Relaxed point defects in MgS (F-43m)

Each is one defect in a periodic cell, named by the atoms that it adds and removes. Nearby atoms may have rearranged, and its site needn't be the most stable one. Unless it was free, the lattice is the bulk crystal's, which may come from another functional.

Ag in place of one Mg atom (AgMg26S27, charge +1, atomic moments summing to 1.4 μB), loosely relaxed in r2SCAN:
54
Lattice="-8.4942 0 8.4942 0 8.4942 8.4942 -8.4942 8.4942 0" pbc="T T T"
Mg -5.639 5.656 0.054
Mg -5.662 2.836 2.828
Mg -2.819 5.622 2.817
Mg -2.852 0.072 2.86
Mg -8.435 5.652 2.865
Mg -5.597 8.43 2.903
Mg -8.502 11.329 2.861
S -4.244 4.237 4.249
S -7.066 7.067 4.285
S -9.897 9.913 4.268
Mg -5.641 0.073 5.634
Mg -0.057 5.659 5.635
Mg -2.895 8.442 5.595
Mg -5.67 5.621 5.681
Mg -11.316 5.673 5.674
Mg -8.485 8.49 5.685
Mg -11.323 11.329 5.669
Mg -5.672 11.326 5.673
S -7.096 4.21 7.094
S -9.905 7.076 7.084
S -4.27 7.072 7.07
S -12.73 9.911 7.09
S -7.078 9.919 7.083
S -9.906 12.746 7.081
Mg -2.849 5.66 8.442
Ag -8.497 0.124 8.492
Mg -8.494 5.659 8.495
Mg -11.308 8.49 8.501
Mg -5.677 8.492 8.489
Mg -14.134 11.326 8.486
Mg -8.493 11.321 8.495
Mg -2.855 11.327 8.495
S -9.893 4.209 9.894
S -12.713 7.07 9.919
S -7.083 7.078 9.902
S -9.909 9.918 9.907
S -4.257 9.913 9.899
S -7.08 12.744 9.908
S -12.732 12.762 9.915
S -9.902 15.584 9.924
S -15.488 9.87 10.004
Mg -5.674 5.675 11.314
Mg -8.501 8.491 11.306
Mg -11.316 11.327 11.316
S -9.922 7.072 12.709
S -12.743 9.943 12.738
S -7.091 9.915 12.722
S -9.919 12.763 12.73
S -12.742 15.577 12.741
S -15.566 12.763 12.752
Mg -8.491 11.331 14.126
S -9.993 9.88 15.479
S -12.753 12.762 15.566
S -15.572 15.585 15.568

Ag in place of one Mg atom (AgMg26S27, charge +3), relaxed in r2SCAN:
54
Lattice="-8.4942 0 8.4942 0 8.4942 8.4942 -8.4942 8.4942 0" pbc="T T T"
Mg -5.519 5.512 0.267
Mg -0.172 2.747 2.742
Mg -5.514 2.773 2.794
Mg -8.375 5.573 2.922
Mg -5.579 8.385 2.918
S -4.113 4.198 4.216
S -9.892 9.814 4.248
S -6.998 7.023 4.279
Mg -0.294 5.27 5.257
Mg -5.51 0.286 5.537
Mg -8.386 2.918 5.583
Mg -5.536 5.613 5.644
Mg -5.711 11.276 5.609
Mg -11.342 5.682 5.674
Mg -8.435 8.429 5.68
Mg -11.249 11.264 5.684
S -7.009 4.257 7.048
S -9.899 7.055 7.057
S -4.084 7.052 7.056
S -7.011 9.849 7.062
S -12.68 9.917 7.129
S -9.813 12.692 7.096
Mg -5.569 2.924 8.423
Mg -8.444 5.672 8.439
Mg -5.585 8.427 8.431
S -16.031 8.476 8.459
Mg -11.226 8.484 8.491
Mg -8.407 11.227 8.488
Mg -11.328 14.01 8.478
Ag -1.421 8.589 8.571
S -9.914 4.234 9.801
S -7.025 7.071 9.849
S -4.043 9.809 9.809
S -12.694 7.107 9.896
S -15.446 9.852 9.864
S -9.867 9.908 9.903
S -12.733 12.715 9.941
S -7.036 12.653 9.948
S -10.077 15.34 10.146
Mg -8.417 8.489 11.234
Mg -5.699 5.638 11.275
Mg -11.272 5.659 11.261
Mg -11.27 11.316 11.301
Mg -11.419 16.887 11.499
S -15.607 12.582 12.56
S -9.843 7.09 12.669
S -12.749 9.94 12.674
S -7.048 9.941 12.67
S -9.935 12.759 12.756
S -12.911 15.525 12.845
Mg -11.358 8.464 13.989
S -10.116 10.143 15.311
S -12.924 12.847 15.494
Mg -11.446 11.495 16.869

Ag in place of one Mg atom (AgMg26S27, atomic moments summing to 0.7 μB), relaxed in r2SCAN:
54
Lattice="-8.4942 0 8.4942 0 8.4942 8.4942 -8.4942 8.4942 0" pbc="T T T"
Mg -5.659 5.64 0.026
Mg -2.795 0.02 2.814
Mg -2.842 5.655 2.824
Mg -8.428 5.626 2.858
S -4.245 4.233 4.247
S -7.055 7.075 4.263
S -9.898 9.911 4.251
Mg -8.494 2.854 5.647
Mg -0.049 5.625 5.629
Mg -11.318 5.673 5.662
Mg -5.645 5.654 5.672
Mg -8.482 8.489 5.663
Mg -11.343 11.296 5.662
S -7.074 4.254 7.078
S -9.907 7.088 7.08
S -4.229 7.083 7.071
S -12.763 9.901 7.093
S -7.066 9.91 7.073
S -9.915 12.702 7.067
Ag -8.484 0.014 8.488
Mg -11.308 2.847 8.472
Mg -5.673 2.842 8.51
Mg -2.819 5.644 8.454
Mg -8.49 5.665 8.492
Mg -11.331 8.488 8.5
Mg -5.65 8.491 8.484
Mg -8.488 11.308 8.492
S -9.908 4.258 9.908
S -12.751 7.079 9.913
S -7.073 7.088 9.903
S -9.912 9.908 9.908
S -4.219 9.905 9.89
S -7.06 12.703 9.915
S -12.725 12.762 9.908
S -9.873 15.491 9.93
S -15.542 9.967 9.984
Mg -8.49 2.859 11.34
Mg -5.656 5.674 11.317
Mg -14.156 8.504 11.334
Mg -8.497 8.49 11.321
Mg -11.323 11.327 11.323
Mg -5.639 11.295 11.326
S -9.922 7.075 12.722
S -12.736 9.921 12.736
S -7.083 9.908 12.737
S -15.556 12.763 12.744
S -9.914 12.763 12.726
S -12.734 15.594 12.736
Mg -11.315 8.507 14.143
Mg -5.69 8.504 14.17
Mg -14.148 11.328 14.151
S -9.94 9.968 15.501
S -15.593 15.478 15.545
S -12.743 12.761 15.562

Ag in place of one Mg atom (AgMg26S27, charge +2, atomic moments summing to 0.7 μB), relaxed in r2SCAN:
54
Lattice="-8.4942 0 8.4942 0 8.4942 8.4942 -8.4942 8.4942 0" pbc="T T T"
Mg -5.648 5.722 0.256
Mg -0.085 2.617 2.615
Mg -5.617 2.819 2.839
Mg -8.471 5.612 2.926
Mg -5.5 8.367 2.915
S -4.152 4.224 4.229
S -7.012 7.044 4.243
S -9.879 9.813 4.181
Mg -0.249 5.224 5.215
Mg -8.481 2.928 5.616
Mg -5.586 5.633 5.646
Mg -11.224 11.281 5.611
Mg -5.696 11.291 5.641
Mg -5.642 0.262 5.739
Mg -11.409 5.709 5.707
Mg -8.45 8.442 5.651
S -7.017 4.235 7.055
S -9.884 7.057 7.057
S -4.174 7.058 7.062
S -12.575 9.94 7.097
S -7.058 9.873 7.061
S -9.82 12.718 7.066
S -15.624 8.211 8.205
Mg -5.496 2.917 8.384
Mg -8.456 5.646 8.448
Ag -1.12 8.451 8.426
Mg -3.012 11.433 8.434
Mg -11.177 8.505 8.51
Mg -5.641 8.455 8.463
Mg -8.413 11.289 8.5
Mg -11.335 14.065 8.467
S -15.281 9.666 9.672
S -9.892 4.175 9.807
S -12.584 7.086 9.93
S -7.067 7.062 9.877
S -9.839 9.941 9.939
S -4.241 9.885 9.889
S -12.729 12.732 9.937
S -7.08 12.741 9.962
S -10.096 15.374 10.118
Mg -11.235 5.602 11.279
Mg -5.689 5.652 11.293
Mg -8.421 8.499 11.296
Mg -11.281 11.336 11.328
Mg -11.484 16.933 11.432
S -15.586 12.51 12.499
S -9.84 7.066 12.71
S -12.738 9.939 12.709
S -7.09 9.955 12.756
S -9.985 12.799 12.79
S -12.965 15.586 12.884
Mg -11.356 8.463 14.057
S -10.131 10.132 15.352
S -12.975 12.886 15.57
